Relaxed point defects in InAs (F-43m)

Each is one defect in a periodic cell, named by the atoms that it adds and removes. Nearby atoms may have rearranged, and its site needn't be the most stable one. Unless it was free, the lattice is the bulk crystal's, which may come from another functional.

Hf in place of one In atom (As27HfIn26, charge -1, atomic moments summing to 1.2 μB), relaxed in r2SCAN+rVV10:
54
Lattice="9.1237 0 -9.1237 0 9.1237 -9.1237 9.1237 9.1237 0" pbc="T T T"
As 16.795 16.745 -16.811
As 10.639 10.644 -16.719
As 13.676 13.685 -16.708
In 9.126 12.184 -15.173
In 12.175 15.218 -15.188
In 15.24 18.202 -15.242
As 10.638 7.597 -13.689
As 7.594 10.637 -13.697
As 13.681 10.643 -13.688
As 10.657 13.7 -13.675
As 16.716 13.696 -13.693
As 13.686 16.761 -13.683
In 12.169 6.093 -12.16
In 9.121 9.131 -12.168
In 12.165 12.162 -12.168
In 15.196 15.216 -12.18
In 9.129 15.209 -12.142
In 12.127 18.202 -12.127
As 4.553 10.637 -10.654
As 16.738 10.64 -10.652
As 13.693 13.685 -10.658
As 10.648 4.558 -10.644
As 7.603 7.597 -10.647
As 13.69 7.6 -10.631
As 10.643 10.64 -10.643
As 7.597 13.676 -10.648
As 10.566 16.761 -10.551
Hf 9.118 0.072 -9.117
In 9.126 6.082 -9.119
In 6.08 9.127 -9.127
In 12.168 9.131 -9.117
In 3.062 12.169 -9.123
In 9.122 12.168 -9.123
In 15.194 12.167 -9.125
In 6.084 15.186 -9.113
In 12.154 15.195 -9.14
As 7.602 4.554 -7.601
As 4.558 7.591 -7.616
As 10.645 7.601 -7.599
As 7.603 10.638 -7.604
As 13.695 10.642 -7.594
As 10.65 13.678 -7.601
In 3.047 3.039 -6.076
In 6.087 6.093 -6.082
In 3.054 9.115 -6.077
In 9.128 9.132 -6.075
In 6.08 12.159 -6.081
In 9.122 15.206 -6.1
As 4.563 4.563 -4.561
As 7.613 7.599 -4.556
As 10.654 10.641 -4.551
In 0.006 3.059 -3.066
In 6.071 9.118 -3.053
In 6.081 3.034 -3.045

Hf in place of one In atom (As27HfIn26, atomic moments summing to 0.6 μB), relaxed in r2SCAN+rVV10:
54
Lattice="9.1237 0 -9.1237 0 9.1237 -9.1237 9.1237 9.1237 0" pbc="T T T"
In 15.197 15.207 -18.233
As 10.603 10.606 -16.747
As 13.669 13.676 -16.722
As 16.746 16.736 -16.735
In 9.131 6.086 -15.181
In 12.183 9.142 -15.189
As 10.651 7.615 -13.676
As 7.6 10.646 -13.677
As 13.694 10.679 -13.677
As 10.656 13.674 -13.694
As 16.727 13.68 -13.67
As 13.687 16.738 -13.683
In 6.084 6.093 -12.161
In 12.175 6.096 -12.162
In 3.052 9.13 -12.159
In 9.124 9.132 -12.158
In 15.204 9.137 -12.165
In 9.138 15.202 -12.173
In 12.166 12.177 -12.144
As 10.656 4.574 -10.637
As 7.605 7.606 -10.641
As 13.684 7.613 -10.638
As 10.641 10.649 -10.635
As 16.772 10.621 -10.619
As 4.576 10.656 -10.648
As 7.613 13.705 -10.635
As 13.705 13.681 -10.636
As 10.642 16.737 -10.623
In 6.088 3.035 -9.11
In 3.063 6.088 -9.116
In 9.124 6.088 -9.121
In 6.086 9.132 -9.124
In 12.165 9.132 -9.114
In 3.037 12.156 -9.122
In 9.127 12.18 -9.117
Hf 9.121 18.212 -9.124
As 7.6 4.57 -7.6
As 4.576 7.613 -7.59
As 10.644 7.605 -7.602
As 7.609 10.648 -7.604
As 13.675 10.653 -7.589
As 10.641 13.705 -7.601
In 6.082 0.005 -6.079
In 9.107 3.046 -6.076
In 3.035 3.064 -6.076
In 6.09 6.094 -6.068
In 12.168 6.092 -6.08
In 9.13 9.13 -6.08
In 6.092 12.18 -6.089
As 4.566 4.567 -4.556
As 7.612 7.611 -4.555
As 10.651 10.646 -4.561
In 0.029 3.053 -3.038
In 6.097 3.062 -3.033

Hf in place of one In atom (As64HfIn63, charge +1), relaxed in r2SCAN+rVV10:
128
Lattice="-12.165 0 12.165 0 12.165 12.165 -12.165 12.165 0" pbc="T T T"
In -3.052 3.054 0.024
In -6.074 6.079 0.005
In -9.101 9.108 0.019
In -6.092 3.052 3.047
In -0.029 3.054 3.049
In -9.118 6.081 3.048
In -3.049 6.094 3.05
In -3.06 0.025 3.059
In -12.151 9.108 3.066
In -6.076 9.123 3.051
In -9.111 12.155 3.054
As -4.561 4.562 4.561
As -7.601 7.603 4.564
As -10.646 10.649 4.573
As -13.686 13.684 4.575
In -6.082 0.008 6.083
In -9.119 3.051 6.075
In -3.046 3.052 6.091
In -12.16 6.078 6.091
In -6.082 6.081 6.083
In -0.003 6.075 6.071
In -15.203 9.131 6.092
In -9.115 9.123 6.087
In -3.047 9.122 6.08
In -12.164 12.166 6.1
In -6.083 12.164 6.082
In -9.127 15.209 6.093
As -7.603 4.562 7.604
As -10.646 7.609 7.604
As -4.563 7.603 7.602
As -13.684 10.647 7.611
As -7.604 10.651 7.606
As -16.725 13.685 7.605
As -10.644 13.688 7.61
As -13.679 16.728 7.606
In -9.104 0.025 9.106
In -12.141 3.054 9.114
In -6.073 3.053 9.119
In -15.205 6.095 9.126
In -9.115 6.095 9.116
In -3.045 6.081 9.118
In -18.239 9.131 9.13
In -12.162 9.13 9.127
In -6.086 9.122 9.117
In -0.009 9.1 9.098
In -15.203 12.17 9.127
In -9.127 12.165 9.128
In -3.052 12.152 9.11
In -12.166 15.205 9.129
In -6.09 15.206 9.128
In -9.127 18.243 9.132
As -10.646 4.58 10.643
As -13.687 7.614 10.644
As -7.603 7.608 10.648
As -16.72 10.648 10.646
As -10.646 10.648 10.647
As -4.571 10.648 10.646
As -19.753 13.686 10.644
As -13.683 13.685 10.647
As -7.609 13.687 10.645
As -16.722 16.729 10.65
As -10.646 16.724 10.648
As -13.681 19.761 10.644
In -9.113 3.056 12.135
In -3.062 9.104 12.147
In -12.166 6.106 12.164
In -6.09 6.077 12.161
In -15.203 9.13 12.168
In -9.127 9.129 12.162
In -18.23 12.167 12.167
In -12.165 12.167 12.165
In -6.098 12.165 12.164
In -15.201 15.205 12.163
In -9.127 15.205 12.168
In -12.163 18.239 12.167
Hf -12.161 24.302 12.167
As -22.844 13.66 13.648
As -13.687 4.58 13.683
As -16.726 7.609 13.684
As -10.644 7.611 13.686
As -19.755 10.649 13.686
As -13.683 10.648 13.684
As -7.609 10.647 13.684
As -16.719 13.688 13.686
As -10.646 13.685 13.684
As -4.575 13.686 13.686
As -19.779 16.719 13.694
As -13.682 16.723 13.684
As -7.606 16.729 13.681
As -16.734 19.762 13.691
As -10.644 19.764 13.688
As -13.676 22.825 13.672
In -9.125 6.095 15.204
In -12.167 9.129 15.203
In -6.09 9.13 15.201
In -15.201 12.165 15.203
In -9.127 12.17 15.203
In -18.237 15.209 15.203
In -12.162 15.204 15.203
In -15.198 18.244 15.2
As -13.682 7.608 16.727
As -10.645 10.646 16.72
As -16.723 10.651 16.726
As -19.771 13.7 16.723
As -13.684 13.686 16.722
As -7.604 13.684 16.726
As -22.799 16.717 16.714
As -16.725 16.735 16.726
As -10.649 16.728 16.725
As -19.764 19.772 16.728
As -13.691 19.764 16.736
As -16.729 22.804 16.729
In -9.125 9.131 18.238
In -12.165 12.164 18.233
In -15.202 15.207 18.238
In -18.247 18.251 18.248
As -13.681 10.645 19.76
As -16.723 13.697 19.77
As -10.644 13.686 19.757
As -19.767 16.734 19.77
As -13.695 16.721 19.778
As -22.799 19.758 19.756
As -16.729 19.772 19.767
As -19.765 22.804 19.767
As -13.648 13.654 22.848
As -16.718 16.722 22.8
As -19.76 19.764 22.806
As -22.821 22.823 22.82

Hf in place of one In atom (As27HfIn26, charge +1), relaxed in HSE06:
54
Lattice="9.1237 0 -9.1237 0 9.1237 -9.1237 9.1237 9.1237 0" pbc="T T T"
As 10.591 10.608 -16.785
As 13.675 13.675 -16.72
As 16.715 16.727 -16.715
As 10.646 7.613 -13.678
As 7.608 10.645 -13.673
As 13.686 10.667 -13.685
As 10.655 13.672 -13.698
As 16.719 13.679 -13.674
As 13.685 16.724 -13.685
In 6.087 6.094 -12.156
In 9.125 9.125 -12.153
In 12.158 12.165 -12.151
As 10.66 16.726 -10.652
As 10.643 4.578 -10.645
As 7.603 7.606 -10.642
As 13.68 7.61 -10.644
As 4.576 10.646 -10.64
As 10.642 10.645 -10.641
As 16.768 10.622 -10.596
As 7.611 13.682 -10.639
As 13.694 13.679 -10.648
In 6.074 3.056 -9.09
In 3.07 6.068 -9.094
In 9.124 6.096 -9.123
In 6.093 9.126 -9.12
In 12.155 9.123 -9.124
In 9.125 12.158 -9.12
Hf 9.114 18.174 -9.133
As 7.603 4.578 -7.603
As 4.571 7.612 -7.598
As 10.643 7.604 -7.604
As 7.605 10.644 -7.602
As 13.67 10.644 -7.606
As 10.638 13.684 -7.605
In 6.061 0.041 -6.06
In 3.04 3.053 -6.08
In 9.096 3.052 -6.079
In 0.022 6.067 -6.05
In 6.078 6.087 -6.072
In 12.162 6.093 -6.088
In 3.051 9.125 -6.072
In 9.123 9.123 -6.09
In 6.094 12.168 -6.09
As 4.562 4.56 -4.561
As 7.606 7.608 -4.566
As 10.639 10.644 -4.573
In 3.064 0.041 -3.06
In 9.111 6.06 -3.07
In 6.073 9.121 -3.052
In 0.029 3.056 -3.047
In 6.086 3.053 -3.04
In 3.05 6.087 -3.047
In 3.046 3.054 -0.029
In 6.057 6.063 -0.021

Hf in place of one In atom (As27HfIn26, atomic moments summing to 0.6 μB), relaxed in HSE06:
54
Lattice="9.1237 0 -9.1237 0 9.1237 -9.1237 9.1237 9.1237 0" pbc="T T T"
In 15.2 15.204 -18.238
As 10.62 10.615 -16.742
As 13.676 13.68 -16.722
As 16.739 16.735 -16.742
In 9.134 6.091 -15.195
In 6.086 9.121 -15.204
In 12.179 9.139 -15.191
As 10.652 7.614 -13.675
As 7.601 10.649 -13.68
As 13.69 10.668 -13.678
As 10.647 13.685 -13.683
As 16.734 13.689 -13.68
As 13.688 16.735 -13.683
In 6.086 6.089 -12.161
In 12.172 6.094 -12.155
In 3.046 9.122 -12.158
In 9.126 9.135 -12.159
In 15.204 9.137 -12.167
In 9.133 15.212 -12.16
In 12.166 12.176 -12.149
As 10.649 4.568 -10.637
As 7.606 7.608 -10.642
As 13.688 7.615 -10.638
As 16.757 10.625 -10.624
As 4.569 10.65 -10.645
As 10.645 10.652 -10.637
As 7.609 13.695 -10.639
As 13.699 13.683 -10.635
As 10.646 16.74 -10.614
In 6.089 3.038 -9.113
In 3.057 6.085 -9.115
In 9.125 6.089 -9.12
In 6.087 9.134 -9.121
In 12.167 9.134 -9.114
In 3.041 12.159 -9.121
In 9.128 12.178 -9.117
Hf 9.121 18.225 -9.122
As 7.607 4.566 -7.599
As 4.571 7.614 -7.594
As 10.644 7.607 -7.598
As 7.608 10.651 -7.601
As 13.684 10.651 -7.593
As 10.647 13.695 -7.597
In 9.117 3.044 -6.075
In 3.044 3.056 -6.075
In 6.09 6.093 -6.076
In 12.166 6.089 -6.077
In 9.128 9.134 -6.077
In 6.092 12.176 -6.083
As 4.566 4.573 -4.556
As 7.609 7.61 -4.556
As 10.651 10.649 -4.559
In 0.018 3.049 -3.039
In 6.089 3.055 -3.035

Se in place of one As atom (As63In64Se, charge +1), relaxed in r2SCAN+rVV10:
128
Lattice="-12.165 0 12.165 0 12.165 12.165 -12.165 12.165 0" pbc="T T T"
In -9.121 6.074 3.045
In -3.049 6.09 3.047
In -6.076 9.118 3.049
In -0.072 3.121 3.114
In -9.053 12.103 3.113
As -4.565 4.559 4.559
As -7.605 7.599 4.56
As -10.661 10.639 4.57
As -13.691 13.669 4.569
In -3.049 3.048 6.09
In -6.08 6.084 6.084
In -0.006 6.09 6.089
In -15.206 9.127 6.083
In -9.115 9.118 6.089
In -3.042 9.12 6.083
In -12.162 12.17 6.106
In -6.074 12.156 6.09
In -9.122 15.209 6.113
As -7.605 4.559 7.599
As -10.65 7.604 7.603
As -4.562 7.603 7.603
As -13.689 10.645 7.605
As -7.605 10.647 7.609
As -16.727 13.68 7.604
As -10.642 13.687 7.616
As -13.683 16.724 7.606
In -6.077 3.048 9.118
In -15.208 6.087 9.122
In -9.116 6.09 9.117
In -3.043 6.084 9.122
In -18.247 9.127 9.124
In -12.163 9.132 9.125
In -6.081 9.121 9.123
In -0.008 9.118 9.118
In -15.203 12.169 9.128
In -9.121 12.163 9.134
In -3.047 12.156 9.117
In -12.168 15.21 9.133
In -6.086 15.206 9.128
In -9.126 18.248 9.131
As -10.668 4.572 10.636
As -13.693 7.613 10.638
As -7.606 7.607 10.648
As -16.725 10.645 10.642
As -10.646 10.647 10.647
As -4.566 10.646 10.647
As -19.763 13.669 10.64
As -13.684 13.685 10.647
As -7.605 13.689 10.647
As -16.724 16.724 10.647
As -10.642 16.725 10.647
As -13.684 19.764 10.646
In -9.054 3.12 12.096
In -0.065 12.105 12.098
In -12.167 6.114 12.162
In -6.075 6.09 12.159
In -15.205 9.132 12.167
In -9.122 9.134 12.163
In -3.045 9.12 12.158
In -18.225 12.17 12.169
In -12.163 12.169 12.167
In -6.092 12.163 12.162
In -15.198 15.209 12.163
In -9.127 15.205 12.168
In -3.068 15.207 12.164
In -12.168 18.239 12.162
In -6.088 18.247 12.167
In -9.127 21.267 12.169
As -13.694 4.572 13.661
As -16.728 7.605 13.679
As -10.644 7.615 13.685
As -19.761 10.639 13.669
As -13.683 10.648 13.684
As -7.605 10.647 13.688
Se -22.807 13.685 13.688
As -16.716 13.687 13.689
As -10.644 13.686 13.686
As -4.573 13.686 13.683
As -19.759 16.736 13.711
As -13.684 16.725 13.688
As -7.605 16.725 13.684
As -16.725 19.77 13.692
As -10.644 19.755 13.686
As -13.69 22.805 13.704
In -9.121 6.115 15.208
In -12.167 9.134 15.208
In -6.082 9.132 15.205
In -15.197 12.164 15.208
In -9.126 12.169 15.204
In -3.063 12.17 15.202
In -18.218 15.21 15.21
In -12.162 15.205 15.203
In -6.09 15.209 15.208
In -15.199 18.248 15.204
In -12.16 21.268 15.203
As -13.681 7.606 16.723
As -16.721 10.646 16.725
As -10.642 10.647 16.725
As -19.757 13.71 16.738
As -13.684 13.689 16.724
As -7.605 13.685 16.725
As -22.784 16.736 16.736
As -16.719 16.737 16.734
As -10.646 16.725 16.725
As -19.76 19.778 16.735
As -13.688 19.77 16.731
As -16.727 22.809 16.731
In -9.125 9.132 18.247
In -12.168 12.163 18.237
In -6.086 12.168 18.244
In -15.201 15.206 18.245
In -9.121 15.209 18.239
In -12.163 18.247 18.242
In -18.244 18.254 18.251
As -13.683 10.646 19.762
As -16.726 13.693 19.769
As -10.647 13.686 19.756
As -19.761 16.737 19.775
As -13.69 16.736 19.764
As -22.802 19.769 19.769
As -16.726 19.774 19.769
As -19.764 22.809 19.767
In -9.127 12.169 21.266
In -12.165 15.208 21.261
As -13.694 13.707 22.8
As -16.731 16.735 22.804
As -19.764 19.77 22.807
As -22.792 22.803 22.803

Si in place of one In atom (As64In63Si, charge +1), relaxed in r2SCAN+rVV10:
128
Lattice="-12.165 0 12.165 0 12.165 12.165 -12.165 12.165 0" pbc="T T T"
In -3.012 3.012 0.034
In -9.149 9.15 0.036
Si -12.163 12.161 0.001
In -3.013 0.039 3.012
In -6.09 3.048 3.046
In -0.038 3.015 3.013
In -9.117 6.076 3.048
In -3.049 6.09 3.047
In -12.131 9.15 3.017
In -6.076 9.117 3.049
In -9.15 12.134 3.015
As -4.561 4.56 4.56
As -7.601 7.601 4.563
As -10.644 10.646 4.578
As -13.683 13.684 4.58
In -9.118 3.048 6.074
In -3.048 3.048 6.091
In -6.082 6.078 6.082
In -15.203 9.131 6.085
In -9.116 9.117 6.089
In -3.049 9.116 6.076
In -12.163 12.164 6.103
In -9.129 15.204 6.086
As -7.604 4.561 7.603
As -10.65 7.604 7.603
As -4.564 7.6 7.601
As -13.685 10.645 7.61
As -7.604 10.65 7.604
As -16.727 13.679 7.603
As -10.644 13.686 7.611
As -13.679 16.726 7.604
In -6.074 3.049 9.117
In -15.203 6.087 9.127
In -9.117 6.09 9.116
In -3.048 6.076 9.117
In -18.246 9.131 9.128
In -12.162 9.128 9.127
In -6.089 9.116 9.115
In -0.033 9.149 9.149
In -3.015 12.133 9.149
In -15.203 12.168 9.127
In -9.128 12.162 9.127
In -12.168 15.203 9.128
In -6.086 15.203 9.128
In -9.129 18.246 9.13
In -9.151 0.039 9.152
In -12.13 3.013 9.151
As -10.647 4.579 10.645
As -13.687 7.612 10.643
As -7.603 7.604 10.649
As -16.719 10.645 10.645
As -10.646 10.646 10.646
As -4.577 10.645 10.643
As -19.75 13.684 10.647
As -13.683 13.683 10.647
As -7.611 13.686 10.643
As -10.644 16.719 10.645
As -13.683 19.75 10.646
As -16.725 16.727 10.651
In -9.153 3.014 12.128
In -3.015 9.149 12.13
In -12.166 6.106 12.163
In -15.203 9.128 12.168
In -9.127 9.127 12.161
In -18.226 12.164 12.167
In -12.165 12.165 12.165
In -6.103 12.163 12.162
In -15.202 15.203 12.162
In -9.128 15.202 12.168
In -18.249 18.247 12.172
In -12.164 18.228 12.166
As -22.934 13.561 13.561
As -13.563 22.929 13.562
As -13.685 4.579 13.682
As -16.727 7.604 13.68
As -10.644 7.611 13.686
As -19.752 10.646 13.686
As -13.683 10.646 13.683
As -7.61 10.644 13.685
As -16.719 13.686 13.686
As -10.646 13.683 13.683
As -4.58 13.684 13.681
As -19.798 16.698 13.683
As -13.685 16.719 13.686
As -7.604 16.726 13.679
As -16.701 19.795 13.682
As -10.646 19.752 13.685
In -9.127 6.088 15.202
In -12.168 9.127 15.202
In -6.084 9.131 15.201
In -15.202 12.162 15.202
In -9.127 12.168 15.202
In -18.244 15.204 15.201
In -12.162 15.202 15.202
In -15.201 18.247 15.2
As -13.68 7.603 16.726
As -16.725 10.649 16.726
As -10.644 10.644 16.719
As -19.795 13.685 16.7
As -13.686 13.685 16.719
As -7.603 13.679 16.726
As -22.811 16.699 16.697
As -16.727 16.73 16.727
As -10.651 16.726 16.725
As -19.766 19.77 16.728
As -13.684 19.795 16.701
As -16.698 22.814 16.698
In -9.128 9.131 18.245
In -18.248 12.17 18.247
In -12.167 12.163 18.226
In -15.201 15.203 18.243
In -24.323 18.247 18.246
In -18.248 18.249 18.247
In -12.171 18.247 18.248
In -18.247 24.322 18.247
As -10.648 13.683 19.75
As -13.685 10.644 19.752
As -16.701 13.684 19.794
As -19.768 16.73 19.769
As -13.684 16.699 19.797
As -22.811 19.794 19.794
As -16.729 19.77 19.767
As -19.797 22.814 19.797
As -16.698 16.699 22.811
As -19.794 19.796 22.813
As -13.56 13.557 22.933
As -22.931 22.929 22.932
In -18.246 18.247 24.323

Si in place of one In atom (As27In26Si, atomic moments summing to 0.6 μB), relaxed in HSE06:
54
Lattice="9.1237 0 -9.1237 0 9.1237 -9.1237 9.1237 9.1237 0" pbc="T T T"
In 15.232 15.238 -18.225
As 10.502 10.523 -16.868
As 16.811 16.855 -16.787
As 13.675 13.673 -16.731
In 9.116 6.109 -15.214
In 6.084 9.119 -15.201
In 15.21 12.174 -15.198
In 12.178 15.208 -15.194
As 10.641 7.61 -13.677
As 7.594 10.649 -13.676
As 13.686 10.635 -13.683
As 10.642 13.673 -13.695
As 16.735 13.679 -13.668
As 13.693 16.721 -13.678
In 6.084 6.085 -12.163
In 12.179 6.098 -12.162
In 3.047 9.118 -12.161
In 9.123 9.138 -12.156
In 12.174 12.175 -12.157
In 15.244 9.124 -12.125
In 9.149 15.236 -12.136
As 4.572 10.649 -10.652
As 10.645 4.582 -10.642
As 7.603 7.61 -10.642
As 13.691 7.611 -10.628
As 10.648 10.65 -10.638
As 7.615 13.704 -10.631
As 13.704 13.68 -10.633
As 10.586 16.855 -10.556
As 16.864 10.547 -10.503
In 6.104 3.025 -9.094
In 3.034 6.11 -9.128
In 9.127 6.105 -9.118
In 6.089 9.138 -9.121
In 12.165 9.136 -9.111
In 9.13 12.173 -9.115
Si 9.109 18.2 -9.136
As 7.605 4.583 -7.599
As 4.57 7.61 -7.602
As 10.652 7.606 -7.593
As 7.609 10.649 -7.597
As 13.684 10.649 -7.586
As 10.644 13.705 -7.602
In 9.096 3.02 -6.104
In 3.037 3.06 -6.083
In 6.086 6.099 -6.064
In 3.011 9.116 -6.11
In 9.134 9.135 -6.078
As 4.564 4.57 -4.558
As 7.619 7.611 -4.551
As 10.659 10.647 -4.559
In 0.027 3.024 -3.018
In 6.095 3.066 -3.029
In 3.017 3.018 -0.028

Si in place of one In atom (As27In26Si, charge -1), relaxed in HSE06:
54
Lattice="9.1237 0 -9.1237 0 9.1237 -9.1237 9.1237 9.1237 0" pbc="T T T"
In 15.232 15.236 -18.19
As 10.473 10.511 -16.902
As 16.781 16.85 -16.754
As 13.66 13.647 -16.741
In 15.2 12.167 -15.193
In 12.176 15.184 -15.194
In 18.196 15.226 -15.22
In 15.183 18.206 -15.192
As 10.628 7.606 -13.692
As 7.573 10.65 -13.688
As 13.677 10.607 -13.693
As 10.629 13.646 -13.71
As 16.733 13.661 -13.663
As 13.692 16.689 -13.679
In 12.177 6.119 -12.163
In 9.113 9.142 -12.172
In 12.178 12.166 -12.169
In 15.205 15.187 -12.167
In 12.183 18.206 -12.184
In 15.26 9.142 -12.109
In 9.184 15.235 -12.136
As 10.645 4.586 -10.654
As 4.564 10.65 -10.673
As 7.598 7.607 -10.65
As 13.701 7.613 -10.62
As 10.644 10.644 -10.64
As 7.617 13.719 -10.629
As 13.709 13.662 -10.639
As 10.622 16.849 -10.586
As 16.874 10.563 -10.491
In 12.153 15.226 -9.173
Si 9.084 18.152 -9.164
In 6.098 3.016 -9.111
In 9.125 6.101 -9.122
In 6.078 9.142 -9.132
In 12.173 9.141 -9.103
In 9.132 12.18 -9.114
As 7.594 4.584 -7.602
As 4.558 7.606 -7.618
As 10.654 7.6 -7.59
As 7.608 10.644 -7.6
As 13.687 10.656 -7.572
As 10.641 13.724 -7.607
In 9.092 3.001 -6.125
In 3.027 3.074 -6.091
In 6.086 6.118 -6.068
In 2.985 9.122 -6.14
In 9.143 9.141 -6.068
As 4.563 4.583 -4.56
As 10.674 10.653 -4.553
As 7.627 7.611 -4.541
In 0.011 3.016 -3.021
In 6.099 3.079 -3.026
In 3.001 3.003 -0.033
